Relaxed structures: Pm-3m Ni3Si(111) on P63/mmc MoSe2(0001)

4 cells of Ni3Si(111) on 9 of MoSe2(0001), with [1-10] along [11-20]; the film is strained by +1.5% and +1.5% in the plane and −0.8% along its normal. The learned potential PET-MAD placed the film on the substrate, for up to three pairs of terminations. DFT then relaxed up to 6 Å on each side of the interface, with the rest of the substrate held and the rest of the film rigid, and the same atoms of each slab alone.

The interface (36 Mo, 72 Ni, 72 Se and 24 Si atoms), relaxed in r2SCAN+rVV10:
204
Lattice="9.9299 0 0 -4.9649 8.5995 0 0 0 50.4" pbc="T T F"
Se 1.66 0.955 7.596
Se 4.97 0.955 7.596
Se 8.28 0.955 7.596
Se 0.005 3.822 7.596
Se 3.315 3.822 7.596
Se 6.625 3.822 7.596
Se -1.65 6.688 7.596
Se 1.66 6.688 7.596
Se 4.97 6.688 7.596
Mo 0.003 1.91 9.25
Mo 3.313 1.91 9.25
Mo 6.623 1.91 9.25
Mo -1.652 4.777 9.25
Mo 1.658 4.777 9.25
Mo 4.968 4.777 9.25
Mo -3.307 7.643 9.25
Mo 0.003 7.643 9.25
Mo 3.313 7.643 9.25
Se 1.657 0.954 10.899
Se 4.967 0.954 10.899
Se 8.277 0.954 10.899
Se 0.002 3.82 10.899
Se 3.312 3.82 10.899
Se 6.622 3.82 10.899
Se -1.653 6.687 10.899
Se 1.657 6.687 10.899
Se 4.967 6.687 10.899
Se 0 1.911 14.184
Se 3.31 1.911 14.184
Se 6.62 1.911 14.184
Se -1.655 4.777 14.184
Se 1.655 4.777 14.184
Se 4.965 4.777 14.184
Se -3.31 7.644 14.184
Se 0 7.644 14.184
Se 3.31 7.644 14.184
Mo 1.655 0.956 15.843
Mo 4.965 0.956 15.843
Mo 8.275 0.956 15.843
Mo 0 3.822 15.843
Mo 3.31 3.822 15.843
Mo 6.62 3.822 15.843
Mo -1.655 6.689 15.843
Mo 1.655 6.689 15.843
Mo 4.965 6.689 15.843
Se 0 1.911 17.503
Se 3.31 1.911 17.503
Se 6.62 1.911 17.503
Se -1.655 4.777 17.503
Se 1.655 4.777 17.503
Se 4.965 4.777 17.503
Se -3.31 7.644 17.503
Se 0 7.644 17.503
Se 3.31 7.644 17.503
Se 1.655 0.956 20.747
Se 4.965 0.956 20.747
Se 8.275 0.956 20.747
Se 0 3.822 20.747
Se 3.31 3.822 20.747
Se 6.62 3.822 20.747
Se -1.655 6.689 20.747
Se 1.655 6.689 20.747
Se 4.965 6.689 20.747
Mo 0 1.911 22.406
Mo 3.31 1.911 22.406
Mo 6.62 1.911 22.406
Mo -1.655 4.777 22.406
Mo 1.655 4.777 22.406
Mo 4.965 4.777 22.406
Mo -3.31 7.644 22.406
Mo 0 7.644 22.406
Mo 3.31 7.644 22.406
Se 1.655 0.956 24.066
Se 4.965 0.956 24.066
Se 8.275 0.956 24.066
Se 0 3.822 24.066
Se 3.31 3.822 24.066
Se 6.62 3.822 24.066
Se -1.655 6.689 24.066
Se 1.655 6.689 24.066
Se 4.965 6.689 24.066
Se 6.606 1.9 27.155
Se 0.039 1.918 27.28
Se 3.246 1.917 27.278
Se -1.626 4.802 27.28
Se 1.642 4.766 27.307
Se 4.912 4.802 27.279
Se -0.024 7.578 27.28
Se 3.307 7.578 27.28
Se -3.324 7.633 27.358
Mo 4.949 0.941 28.832
Mo 8.264 0.943 28.833
Mo 6.607 3.813 28.832
Mo 1.643 0.939 28.998
Mo 0.001 3.819 28.963
Mo 3.285 3.818 28.961
Mo -1.674 6.679 28.999
Mo 1.641 6.66 28.962
Mo 4.957 6.679 28.999
Se 6.606 1.899 30.393
Se -0.111 1.88 30.588
Se 3.395 1.88 30.588
Se -1.734 4.69 30.589
Se 5.017 4.689 30.589
Se 0.018 7.725 30.588
Se 3.264 7.726 30.589
Se 1.644 4.765 30.747
Se -3.323 7.633 30.762
Ni -0.757 1.897 32.876
Ni 4.033 1.892 32.879
Ni -2.047 4.116 32.877
Ni 5.312 4.117 32.878
Ni 0.347 8.263 32.876
Ni 2.913 8.273 32.878
Si 6.603 1.889 33.027
Ni 0.429 4.071 33.027
Ni 2.832 4.062 33.026
Ni 1.638 6.148 33.021
Ni -3.33 6.216 33.038
Ni -4.556 8.327 33.034
Ni -2.115 8.331 33.034
Si 1.636 1.886 33.236
Si -0.854 6.194 33.235
Si 4.123 6.195 33.236
Ni 6.595 0.448 34.876
Si 4.128 0.463 34.912
Si 9.071 0.465 34.909
Ni 5.355 2.612 34.876
Ni 7.849 2.61 34.875
Si 6.6 4.744 34.913
Ni 1.632 0.437 35.029
Ni 0.362 2.61 34.994
Ni 2.914 2.606 34.995
Ni -0.869 4.726 34.994
Ni 4.133 4.726 34.994
Si 1.637 4.757 34.995
Ni -2.104 6.919 35.032
Ni 0.413 6.934 34.992
Ni 2.859 6.937 34.993
Ni 5.378 6.917 35.03
Ni 0.383 1.177 36.948
Ni 2.885 1.172 36.948
Ni 5.359 1.176 36.889
Ni 7.838 1.173 36.888
Ni 1.637 3.326 36.935
Ni 6.602 3.322 36.888
Ni -2.092 5.465 36.95
Ni 0.395 5.471 36.934
Ni 2.873 5.474 36.935
Ni 5.361 5.463 36.948
Ni -0.837 7.631 36.948
Ni 4.112 7.631 36.947
Si -0.862 3.313 36.987
Si 4.133 3.314 36.987
Si -3.33 7.623 37.011
Si 1.636 7.641 36.987
Ni -0.846 1.886 38.923
Si 1.64 1.89 38.91
Ni 4.119 1.886 38.923
Si 6.605 1.89 38.91
Ni -2.086 4.039 38.92
Ni 0.398 4.037 38.922
Ni 2.878 4.039 38.92
Ni 5.363 4.037 38.922
Ni -3.329 6.186 38.923
Si -0.842 6.19 38.91
Ni 1.636 6.186 38.923
Si 4.123 6.19 38.91
Ni -4.569 8.339 38.92
Ni -2.084 8.337 38.922
Ni 0.396 8.339 38.92
Ni 2.881 8.337 38.922
Ni 1.638 0.46 40.874
Si 4.125 0.456 40.91
Ni 6.603 0.46 40.874
Si 9.09 0.456 40.91
Ni 0.394 2.604 40.879
Ni 2.873 2.608 40.875
Ni 5.359 2.604 40.879
Ni 7.838 2.608 40.875
Ni -0.845 4.759 40.874
Si 1.643 4.756 40.91
Ni 4.12 4.759 40.874
Si 6.608 4.756 40.91
Ni -2.089 6.904 40.879
Ni 0.39 6.908 40.875
Ni 2.876 6.904 40.879
Ni 5.355 6.908 40.875
Ni 0.382 1.164 42.835
Ni 2.9 1.161 42.83
Ni 5.347 1.164 42.835
Ni 7.865 1.161 42.83
Si -0.848 3.325 42.821
Ni 1.64 3.343 42.835
Si 4.117 3.325 42.821
Ni 6.605 3.343 42.835
Ni -2.1 5.464 42.835
Ni 0.417 5.461 42.83
Ni 2.865 5.464 42.835
Ni 5.382 5.461 42.83
Si -3.33 7.625 42.821
Ni -0.842 7.643 42.835
Si 1.635 7.625 42.821
Ni 4.123 7.643 42.835

The strained slab of Pm-3m Ni3Si(111) alone (72 Ni and 24 Si atoms), relaxed in r2SCAN+rVV10:
96
Lattice="9.9299 0 0 -4.9649 8.5995 0 0 0 23.04" pbc="T T F"
Ni -0.862 1.878 6.602
Si 1.623 1.892 6.605
Ni 4.103 1.878 6.602
Si 6.588 1.892 6.605
Ni 0.393 4.049 6.602
Ni 5.358 4.049 6.602
Ni -2.118 4.052 6.609
Ni 2.847 4.052 6.609
Ni -3.344 6.177 6.602
Si -0.86 6.192 6.605
Ni 1.62 6.177 6.602
Si 4.105 6.192 6.605
Ni -2.089 8.349 6.602
Ni 2.876 8.349 6.602
Ni -4.601 8.352 6.609
Ni 0.364 8.352 6.609
Si 4.108 0.457 8.534
Si 9.073 0.457 8.534
Si 1.625 4.756 8.534
Si 6.59 4.756 8.534
Ni 1.626 0.449 8.562
Ni 6.591 0.449 8.562
Ni 0.38 2.608 8.559
Ni 2.872 2.608 8.562
Ni 5.345 2.608 8.559
Ni 7.837 2.608 8.562
Ni -0.857 4.749 8.562
Ni 4.108 4.749 8.562
Ni -2.103 6.908 8.559
Ni 0.39 6.908 8.562
Ni 2.862 6.908 8.559
Ni 5.354 6.908 8.562
Ni 0.38 1.171 10.525
Ni 2.868 1.171 10.526
Ni 5.345 1.171 10.525
Ni 7.833 1.171 10.526
Si -0.855 3.322 10.542
Ni 1.626 3.326 10.524
Si 4.11 3.322 10.542
Ni 6.591 3.326 10.524
Ni -2.102 5.471 10.525
Ni 0.385 5.471 10.526
Ni 2.863 5.471 10.525
Ni 5.35 5.471 10.526
Si -3.338 7.621 10.542
Ni -0.857 7.626 10.524
Si 1.627 7.621 10.542
Ni 4.108 7.626 10.524
Ni -0.857 1.885 12.507
Si 1.629 1.889 12.494
Ni 4.108 1.885 12.507
Si 6.594 1.889 12.494
Ni -2.097 4.038 12.504
Ni 0.388 4.036 12.506
Ni 2.868 4.038 12.504
Ni 5.353 4.036 12.506
Ni -3.34 6.185 12.507
Si -0.853 6.189 12.494
Ni 1.625 6.185 12.507
Si 4.112 6.189 12.494
Ni -4.58 8.338 12.504
Ni -2.095 8.336 12.506
Ni 0.385 8.338 12.504
Ni 2.87 8.336 12.506
Ni 1.627 0.459 14.458
Si 4.114 0.455 14.494
Ni 6.592 0.459 14.458
Si 9.079 0.455 14.494
Ni 0.383 2.603 14.463
Ni 2.862 2.607 14.459
Ni 5.348 2.603 14.463
Ni 7.827 2.607 14.459
Ni -0.856 4.758 14.458
Si 1.632 4.755 14.494
Ni 4.109 4.758 14.458
Si 6.597 4.755 14.494
Ni -2.099 6.903 14.463
Ni 0.379 6.907 14.459
Ni 2.865 6.903 14.463
Ni 5.344 6.907 14.459
Ni 0.371 1.163 16.419
Ni 2.889 1.161 16.414
Ni 5.336 1.163 16.419
Ni 7.854 1.161 16.414
Si -0.859 3.324 16.405
Ni 1.629 3.342 16.419
Si 4.106 3.324 16.405
Ni 6.594 3.342 16.419
Ni -2.111 5.463 16.419
Ni 0.407 5.46 16.414
Ni 2.854 5.463 16.419
Ni 5.372 5.46 16.414
Si -3.341 7.624 16.405
Ni -0.853 7.642 16.419
Si 1.624 7.624 16.405
Ni 4.112 7.642 16.419
